Computed properties of AgTeO3 (C2/m)

AgTeO3 was derived from AgSeO3 (C2/m; itself a constructed crystal) by replacing Se by Te.

We optimised the atoms and lattice with plane-wave r2SCAN+D3(BJ) in VASP, keeping the symmetry.

Computing times, on virtual CPUs of a shared Intel Xeon server
Method | k-points | One run
r2SCAN+D3(BJ) (VASP) | 5×5×4 | not given
r2SCAN+D3(BJ) (GPAW) | 5×5×4 | 17 min on 8 CPUs
r2SCAN+rVV10 (VASP) | 5×5×4 | not given
SCAN+rVV10 (VASP) | 5×5×4 | not given
One run is the wall time to compute the 10-atom cell from scratch, at fixed geometry with those k-points, plus any analysis of its bands, orbitals and charges, which differs between methods.

A machine-learned potential finds that this structure, once disturbed, distorts and gains at least 40 meV per atom.

Monoclinic, C2/m (No. 12), with a = 6.291 Å, b = 7.650 Å, c = 7.295 Å, β = 113.7°
O 4i (0.253, 0, 0.127), 8j (0.018, 0.186, 0.706)
Te 4i (0.191, 0, 0.364)
Ag 4e (1/4, 1/4, 0)

Ag has 4 O at 2.11 to 2.12 Å; Te has 3 O at 1.87 to 1.92 Å.

Property | r2SCAN+D3(BJ)
Formation energy (eV/atom) | −0.703
Volume per atom (Å³) | 16.07

It has no band gap in r2SCAN+D3(BJ). The hybrid HSE06+D3(BJ) in the program VASP has no result, as it relaxes the parent to another structure.